Relaxed surfaces of PtLiZn2 (Fm-3m)

Miller indices refer to the conventional cell with roughly a = 6.0 Å. A slab's termination, or an adsorbate's site, needn't be the most stable one. Unless it was free, the lattice is the bulk crystal's, which may come from another functional.

A (111) slab (10 Li, 10 Pt and 20 Zn atoms), relaxed in r2SCAN+rVV10:
40
Lattice="4.2497 0 0 0 7.3606 0 0 0 31.5692" pbc="T T F"
Li 0 2.461 7.136
Zn 2.125 1.099 8.106
Zn 0 4.972 8.131
Pt 2.125 3.591 8.755
Pt 0 0.029 8.958
Zn 2.125 6.054 9.541
Zn 0 2.488 9.747
Li 2.125 1.164 10.641
Li 0 4.952 10.666
Zn 2.125 3.663 11.381
Zn 0 0.011 11.52
Pt 0 2.469 12.32
Pt 2.125 6.112 12.255
Zn 2.125 1.211 13.194
Zn 0 4.919 13.201
Li 2.125 3.674 14.013
Li 0 0.006 14.076
Zn 0 2.459 14.915
Zn 2.125 6.133 14.891
Pt 2.125 1.227 15.785
Pt 0 4.907 15.785
Zn 2.125 3.681 16.678
Zn 0 7.355 16.654
Li 0 2.447 17.493
Li 2.125 6.14 17.556
Zn 2.125 1.243 18.375
Zn 0 4.895 18.368
Pt 0 7.345 19.249
Pt 2.125 3.702 19.314
Zn 0 2.442 20.049
Zn 2.125 6.151 20.189
Li 2.125 1.29 20.929
Li 0 4.862 20.903
Zn 0 7.326 21.822
Zn 2.125 3.76 22.028
Pt 0 2.425 22.612
Pt 2.125 6.223 22.814
Zn 0 4.842 23.438
Zn 2.125 1.354 23.463
Li 0 7.353 24.433

A (111) slab (5 Li, 5 Pt and 10 Zn atoms), relaxed in r2SCAN+rVV10 with the first 10 atoms held:
20
Lattice="4.2497 0 0 -2.1248 3.6803 0 0 0 30.7018" pbc="T T F"
Zn 0 0 11.447
Pt 0 2.454 12.315
Zn 2.125 1.227 13.182
Li 0 0 14.05
Zn 0 2.454 14.917
Pt 2.125 1.227 15.785
Zn 0 0 16.652
Li 0 2.454 17.52
Zn 2.125 1.227 18.387
Pt 0 0 19.254
Li 0 2.454 7.121
Zn 2.125 1.227 8.155
Pt 0 0 8.81
Zn 0 2.454 9.723
Li 2.125 1.227 10.664
Zn 0 2.454 20.066
Li 2.125 1.227 20.911
Zn 0 0 21.95
Pt 0 2.454 22.613
Zn 2.125 1.227 23.411

A (110) slab (7 Li, 7 Pt and 14 Zn atoms), relaxed in r2SCAN+rVV10:
28
Lattice="4.2497 0 0 0 6.0099 0 0 0 26.969" pbc="T T F"
Li 0 3.005 6.956
Zn 2.125 1.362 7.096
Zn 2.125 4.648 7.096
Pt 0 0 7.275
Pt 2.125 3.005 9.106
Li 2.125 0 9.299
Zn 0 1.543 9.288
Zn 0 4.467 9.288
Zn 2.125 1.544 11.329
Zn 2.125 4.466 11.329
Pt 0 0 11.379
Li 0 3.005 11.396
Li 2.125 0 13.485
Zn 0 1.512 13.485
Pt 2.125 3.005 13.485
Zn 0 4.498 13.485
Pt 0 0 15.59
Zn 2.125 1.544 15.64
Li 0 3.005 15.573
Zn 2.125 4.466 15.64
Li 2.125 0 17.67
Zn 0 1.543 17.681
Zn 0 4.467 17.681
Pt 2.125 3.005 17.863
Pt 0 0 19.694
Zn 2.125 1.362 19.873
Zn 2.125 4.648 19.873
Li 0 3.005 20.013

A (331) slab (16 Li, 16 Pt and 32 Zn atoms), relaxed in r2SCAN+rVV10:
64
Lattice="8.4993 0 0 2.1248 9.2619 0 0 0 25.2502" pbc="T T F"
Li 4.24 2.898 7.154
Zn 2.002 1.386 7.617
Zn 6.471 1.381 7.614
Pt 4.229 0.138 7.913
Pt 2.117 9.192 8.043
Zn 4.3 7.923 8.137
Zn 8.42 7.959 8.127
Li 2.08 6.327 8.237
Li 6.392 6.244 8.275
Zn 8.494 4.709 8.863
Zn 4.233 4.882 8.897
Pt 2.169 3.414 9.191
Pt 6.308 3.418 9.169
Zn 8.487 2.053 9.457
Zn 4.242 1.973 9.642
Li 2.072 0.488 10.003
Li 6.413 0.492 10.015
Zn 6.38 8.275 10.19
Zn 2.107 8.204 10.338
Pt 8.471 6.787 10.446
Pt 4.271 6.846 10.512
Zn 2.124 5.404 10.839
Zn 6.367 5.357 10.883
Li 4.232 3.933 11.307
Li 8.511 3.908 11.322
Zn 2.134 2.452 11.606
Zn 6.359 2.467 11.585
Pt 8.488 0.986 11.927
Pt 4.258 0.92 11.98
Zn 4.222 8.736 12.323
Zn 8.524 8.69 12.324
Li 6.354 7.353 12.55
Li 2.146 7.271 12.7
Zn 4.277 5.888 12.927
Zn 8.475 5.934 12.926
Pt 2.117 4.443 13.27
Pt 6.386 4.377 13.323
Zn 4.241 2.91 13.644
Zn 8.515 2.895 13.665
Li 2.142 1.429 13.943
Li 6.362 1.454 13.928
Zn 0.007 0.005 14.367
Zn 6.375 9.22 14.411
Pt 4.228 7.779 14.738
Pt 8.527 7.837 14.804
Zn 6.392 6.42 14.912
Zn 2.119 6.349 15.06
Li 4.302 4.875 15.247
Li 8.461 4.87 15.235
Zn 2.133 3.389 15.608
Zn 6.387 3.309 15.793
Pt 4.206 1.949 16.059
Pt 8.566 1.944 16.081
Zn 2.142 0.48 16.353
Zn 6.38 0.653 16.387
Li 6.419 8.297 17.013
Li 2.108 8.38 16.975
Zn 4.199 6.701 17.113
Zn 8.578 6.665 17.123
Pt 6.382 5.432 17.207
Pt 2.146 5.224 17.338
Zn 4.372 3.976 17.633
Zn 8.403 3.981 17.636
Li 2.135 2.465 18.096

A (221) slab (11 Li, 11 Pt and 22 Zn atoms), relaxed in r2SCAN+rVV10:
44
Lattice="4.2497 0 0 0 12.749 0 0 0 25.2382" pbc="T T F"
Zn 2.125 1.395 7.341
Li 2.125 6.361 7.572
Pt 0 0.013 7.788
Zn 2.125 11.438 8.078
Zn 0 4.827 8.275
Li 0 9.83 8.308
Pt 2.125 3.545 8.768
Zn 0 2.166 9.096
Zn 2.125 8.48 9.125
Pt 0 7.096 9.487
Li 2.125 0.711 9.77
Zn 2.125 5.726 10.133
Zn 0 11.992 10.173
Pt 2.125 10.607 10.547
Li 0 4.205 10.76
Zn 0 9.21 11.03
Zn 2.125 2.805 11.216
Li 2.125 7.846 11.613
Pt 0 1.378 11.663
Zn 0 6.426 12.019
Zn 2.125 12.684 12.176
Pt 2.125 4.958 12.619
Li 0 11.332 12.619
Zn 2.125 9.981 13.062
Zn 0 3.489 13.22
Li 2.125 2.07 13.625
Pt 0 8.537 13.575
Zn 2.125 7.11 14.022
Zn 0 0.706 14.208
Li 0 5.71 14.478
Pt 2.125 12.058 14.691
Zn 2.125 4.189 15.105
Zn 0 10.673 15.065
Li 2.125 9.205 15.469
Pt 0 2.82 15.751
Zn 2.125 1.436 16.113
Zn 0 7.75 16.142
Pt 2.125 6.371 16.47
Li 0 0.086 16.93
Zn 0 5.089 16.963
Zn 2.125 11.227 17.16
Pt 0 9.903 17.45
Li 2.125 3.554 17.667
Zn 2.125 8.521 17.897
